Relaxed surfaces of ScPdZn (P-62m)

Miller indices refer to the conventional cell with roughly a = 7.2 Å, c = 3.4 Å. A slab's termination, or an adsorbate's site, needn't be the most stable one. Unless it was free, the lattice is the bulk crystal's, which may come from another functional.

A (11-21) slab (15 Pd, 15 Sc and 15 Zn atoms), relaxed in r2SCAN with the first 13 atoms held:
45
Lattice="7.9679 0 0 -1.7427 7.775 0 0 0 26.0963" pbc="T T F"
Zn 4.605 5.751 11.09
Pd 2.988 3.732 11.182
Pd 6.972 2.074 12.426
Pd 0.499 7.257 12.426
Sc 4.938 0.174 12.68
Sc -0.91 4.856 12.68
Zn 4.605 3.079 13.094
Zn 1.997 5.166 13.094
Sc 1.701 2.124 13.161
Zn 6.099 7.617 13.578
Pd 4.483 5.599 13.67
Pd 3.735 1.348 14.914
Pd 0.499 3.94 14.914
Pd 5.486 3.393 7.607
Pd 2.111 6.096 7.607
Sc 3.962 1.08 7.854
Sc 0.188 4.103 7.854
Zn 7.037 1.347 8.098
Zn -0.224 7.161 8.098
Sc 4.854 6.062 8.3
Zn 3.089 3.858 8.53
Pd 1.481 1.85 8.72
Pd 5.458 0.197 9.872
Pd -1.002 5.369 9.872
Sc 5.552 2.998 10.189
Sc 1.711 6.073 10.189
Zn 3.119 1.217 10.65
Zn 0.505 3.309 10.65
Sc 0.188 0.235 10.687
Sc 6.409 2.037 15.14
Sc 0.586 6.699 15.14
Sc 3.213 4.013 15.586
Zn 6.099 4.874 15.555
Zn 3.422 7.017 15.555
Zn 1.325 1.655 16.013
Pd 5.914 7.387 16.15
Pd 5.242 3.225 17.452
Pd 2 5.82 17.452
Sc 3.808 0.856 17.558
Sc 0.003 3.903 17.558
Sc 4.683 5.849 17.95
Zn 6.753 1.179 17.993
Zn -0.326 6.847 17.993
Pd 1.279 1.597 18.543
Zn 2.846 3.555 18.463

A (11-21) slab (30 Pd, 30 Sc and 30 Zn atoms), relaxed in r2SCAN with the first 32 atoms held:
90
Lattice="7.9679 0 0 3.4854 15.5501 0 0 0 27.3403" pbc="T T F"
Sc 3.444 1.692 11.436
Sc 7.306 4.785 11.436
Sc 5.186 9.467 11.436
Sc 9.049 12.56 11.436
Zn 2.246 4.475 11.85
Zn 4.853 6.562 11.85
Sc 1.949 7.517 11.917
Zn 3.989 12.25 11.85
Zn 6.596 14.337 11.85
Sc 3.692 15.292 11.917
Zn 6.347 2.024 12.334
Zn 8.09 9.799 12.334
Pd 4.731 4.043 12.426
Pd 6.474 11.818 12.426
Pd 2.241 0.518 13.67
Pd 8.715 5.701 13.67
Pd 3.984 8.293 13.67
Pd 10.458 13.476 13.67
Sc 0.832 2.919 13.924
Sc 6.68 7.601 13.924
Sc 2.575 10.694 13.924
Sc 8.423 15.376 13.924
Zn 3.74 2.609 14.338
Zn 6.347 4.696 14.338
Zn 5.483 10.384 14.338
Zn 8.09 12.471 14.338
Sc 3.444 5.651 14.405
Sc 5.186 13.426 14.405
Zn 7.841 0.158 14.822
Zn 9.584 7.933 14.822
Pd 6.225 2.177 14.914
Pd 7.968 9.952 14.914
Pd 7.633 0.465 7.647
Pd 3.883 1.741 8.81
Pd 7.172 4.396 8.817
Pd 8.93 12.143 8.848
Pd 5.593 9.492 8.852
Sc 1.865 3.648 9.085
Sc 5.7 6.717 9.091
Sc 3.633 11.465 9.09
Sc 7.476 14.546 9.085
Zn 10.461 14.227 9.247
Zn 1.534 0.686 9.265
Zn 8.737 6.419 9.328
Zn 3.263 8.419 9.326
Sc 6.602 1.715 9.496
Sc 8.321 9.506 9.545
Zn 4.793 3.958 9.803
Zn 6.54 11.74 9.802
Pd 3.184 5.955 9.913
Pd 4.937 13.754 9.918
Pd 7.201 7.587 11.12
Pd 2.478 10.179 11.116
Pd 0.751 2.397 11.166
Pd 8.951 15.339 11.157
Pd 2.242 3.881 16.188
Pd 5.445 6.425 16.2
Pd 3.996 11.658 16.18
Pd 7.16 14.211 16.173
Sc 2.286 1.108 16.399
Sc 8.165 5.751 16.39
Sc 4.085 8.839 16.387
Sc 9.868 13.543 16.396
Zn 5.096 0.775 16.789
Zn 7.809 2.946 16.768
Sc 4.938 3.774 16.792
Zn 6.912 8.548 16.76
Zn 9.597 10.71 16.775
Sc 6.693 11.555 16.82
Zn 4.765 13.942 17.309
Pd 7.578 0.454 17.364
Pd 9.412 8.188 17.364
Zn 3.105 6.086 17.648
Pd 3.671 1.968 18.686
Pd 6.958 4.59 18.692
Pd 5.499 9.738 18.695
Pd 8.749 12.358 18.689
Sc 1.617 3.739 18.799
Sc 5.734 6.99 18.801
Sc 3.496 11.639 18.817
Sc 7.274 14.71 18.818
Zn 8.681 6.538 19.134
Zn 3.203 8.595 19.135
Sc 8.195 9.721 19.134
Zn 1.337 0.836 19.228
Sc 6.332 2.002 19.18
Zn 10.287 14.408 19.229
Zn 4.431 4.395 19.444
Zn 6.37 11.976 19.71
Pd 4.778 13.892 19.866

A (10-10) slab (9 Pd, 9 Sc and 9 Zn atoms), relaxed in r2SCAN with the first 13 atoms held:
27
Lattice="3.4505 0 0 0 7.1821 0 0 0 31.8897" pbc="T T F"
Sc 0 0.734 12
Pd 0 3.591 12
Zn 1.725 5.519 12
Zn 1.725 2.627 13.67
Pd 1.725 0 14.073
Sc 0 5.019 14.474
Sc 0 1.428 15.746
Pd 1.725 3.591 16.146
Zn 1.725 6.218 16.55
Pd 0 0 18.22
Zn 1.725 1.928 18.22
Sc 0 4.325 18.22
Zn 1.725 6.218 19.89
Zn 1.725 6.226 7.503
Pd 1.725 3.701 7.905
Sc 0 1.585 8.423
Sc 0 4.923 9.593
Pd 1.725 0 9.888
Zn 1.725 2.621 10.373
Pd 1.725 3.578 20.279
Sc 0 1.436 20.671
Sc 0 5.01 21.957
Pd 1.725 0.062 22.383
Zn 1.725 2.722 22.775
Sc 0 0.907 24.204
Pd 0 3.738 24.371
Zn 1.725 5.608 24.439

A (30-32) slab (24 Pd, 24 Sc and 24 Zn atoms), relaxed in r2SCAN:
72
Lattice="7.1821 0 0 0 16.1833 0 0 0 24.699" pbc="T T F"
Zn 0.981 16.021 7.422
Pd 0.016 2.14 7.644
Sc 2.235 13.27 7.671
Sc 2.784 2.21 7.817
Pd 3.503 15.722 7.776
Pd 3.485 4.88 7.944
Zn 1.776 10.245 7.958
Zn 0.905 4.482 8.209
Sc 2.027 7.191 8.221
Zn 4.503 9.099 8.835
Pd 0.063 14.132 8.945
Zn 5.363 3.383 9.017
Sc 5.753 6.314 8.986
Pd 7.139 8.732 9.043
Sc 6.416 11.393 9.026
Pd 3.643 11.528 9.075
Sc 5.804 0.38 9.206
Zn 4.686 13.883 9.152
Zn 0.926 2.173 10.089
Sc 2.206 15.531 10.077
Pd 3.604 1.753 10.27
Pd 3.593 7.115 10.375
Zn 1.594 12.522 10.352
Sc 2.898 4.438 10.453
Pd 7.129 4.544 10.595
Sc 2.183 9.473 10.671
Zn 0.963 6.899 10.765
Zn 4.583 11.198 11.446
Pd 0.005 0.148 11.541
Sc 5.78 8.493 11.484
Pd 0.009 10.889 11.624
Pd 3.598 13.597 11.554
Sc 6.416 13.594 11.622
Zn 4.598 16.008 11.795
Zn 5.182 5.582 11.851
Sc 5.738 2.521 11.994
Sc 2.147 1.526 12.705
Zn 1.591 14.648 12.848
Zn 1.007 4.223 12.904
Pd 0.007 6.633 13.145
Sc 2.825 6.636 13.077
Pd 3.6 9.341 13.075
Pd 3.596 3.899 13.158
Sc 2.189 11.737 13.215
Zn 0.992 9.032 13.253
Zn 4.554 13.331 13.934
Sc 5.774 10.757 14.028
Pd 3.538 15.686 14.103
Sc 6.489 15.792 14.246
Zn 5.185 7.708 14.347
Pd 0.002 13.115 14.324
Pd 0.013 2.294 14.429
Zn 4.517 1.874 14.61
Sc 5.797 4.699 14.622
Sc 2.213 3.667 15.493
Zn 1.095 6.347 15.547
Pd 0.052 8.702 15.624
Zn 1.771 0.664 15.682
Sc 2.825 8.838 15.673
Pd 3.548 11.498 15.656
Sc 2.162 13.916 15.713
Pd 3.654 6.098 15.754
Zn 0.912 11.131 15.864
Sc 5.618 13.039 16.478
Zn 4.496 15.749 16.49
Zn 5.367 9.986 16.741
Pd 7.076 15.35 16.755
Sc 6.375 1.837 16.882
Pd 7.094 4.509 16.923
Sc 5.826 6.96 17.028
Pd 3.608 1.907 17.055
Zn 4.572 4.21 17.277

A (10-11) slab (12 Pd, 12 Sc and 12 Zn atoms), relaxed in r2SCAN with the first 14 atoms held:
36
Lattice="7.1821 0 0 3.591 7.1128 0 0 0 26.6606" pbc="T T F"
Zn 0.964 1.05 11.277
Pd 3.591 0.698 11.473
Sc 2.857 3.348 11.976
Pd 7.182 3.348 11.976
Pd 3.591 5.998 12.479
Zn 8.146 5.645 12.674
Sc 5.754 1.184 13.176
Zn 5.254 4.185 13.485
Sc 2.163 0.072 13.793
Zn 8.146 2.724 14.295
Pd 3.591 2.372 14.49
Sc 2.857 5.021 14.993
Pd 7.182 5.021 14.993
Pd 7.182 0.559 15.496
Zn 5.237 0.754 7.653
Sc 5.82 3.781 7.995
Zn 4.545 6.506 8.354
Pd 7.131 6.13 8.489
Pd 7.181 1.669 8.939
Sc 2.809 1.655 9.031
Pd 3.631 4.29 9.436
Zn 8.207 3.986 9.606
Sc 9.325 6.574 10.204
Zn 5.241 2.496 10.513
Sc 5.788 5.48 10.805
Zn 4.547 0.206 15.644
Sc 5.775 2.878 16.167
Zn 5.244 5.882 16.481
Sc 2.174 1.748 16.806
Zn 8.236 4.389 17.332
Pd 3.642 4.094 17.569
Sc 9.968 6.728 17.881
Pd 7.195 6.717 17.969
Pd 7.11 2.284 18.383
Zn 4.546 1.859 18.626
Sc 5.86 4.585 18.939

A (20-21) slab (15 Pd, 15 Sc and 15 Zn atoms), relaxed in r2SCAN with the first 15 atoms held:
45
Lattice="7.1821 0 0 3.591 9.2903 0 0 0 25.7677" pbc="T T F"
Zn 5.254 6.408 11.387
Sc 5.754 3.47 12.07
Pd 7.182 1.068 12.157
Zn 4.555 0.798 12.457
Pd 7.182 7.689 12.543
Sc 10.039 7.689 12.543
Zn 8.146 5.29 12.628
Pd 3.591 5.019 12.928
Sc 2.163 2.618 13.015
Zn 5.254 8.971 13.698
Sc 5.754 6.033 14.38
Pd 7.182 3.631 14.468
Zn 4.555 3.361 14.767
Pd 3.591 0.962 14.853
Sc 6.448 0.962 14.853
Pd 3.479 5.191 7.674
Sc 9.21 7.525 7.655
Pd 7.177 2.453 7.941
Zn 8.108 4.851 7.876
Zn 0.938 0.137 7.995
Sc 2.767 2.483 8.023
Pd 7.098 9.135 8.362
Sc 5.769 6.73 8.505
Zn 5.273 3.821 9.005
Sc 5.751 0.88 9.767
Pd 3.612 7.771 9.787
Sc 2.87 5.131 10.221
Pd 7.159 5.14 10.233
Zn 8.165 7.542 10.201
Zn 8.128 2.738 10.318
Pd 3.587 2.443 10.564
Sc 2.203 0.043 10.742
Zn 8.133 7.822 14.908
Sc 2.153 5.219 15.309
Pd 3.595 7.605 15.267
Zn 1.663 2.258 16.053
Sc 5.75 8.633 16.582
Pd 7.13 6.242 16.848
Pd 3.588 3.543 17.133
Sc 6.401 3.641 17.059
Zn 4.508 5.931 17.115
Zn 4.548 1.208 17.218
Pd 7.099 0.92 17.423
Sc 9.274 7.873 17.434
Zn 8.984 4.973 18.095
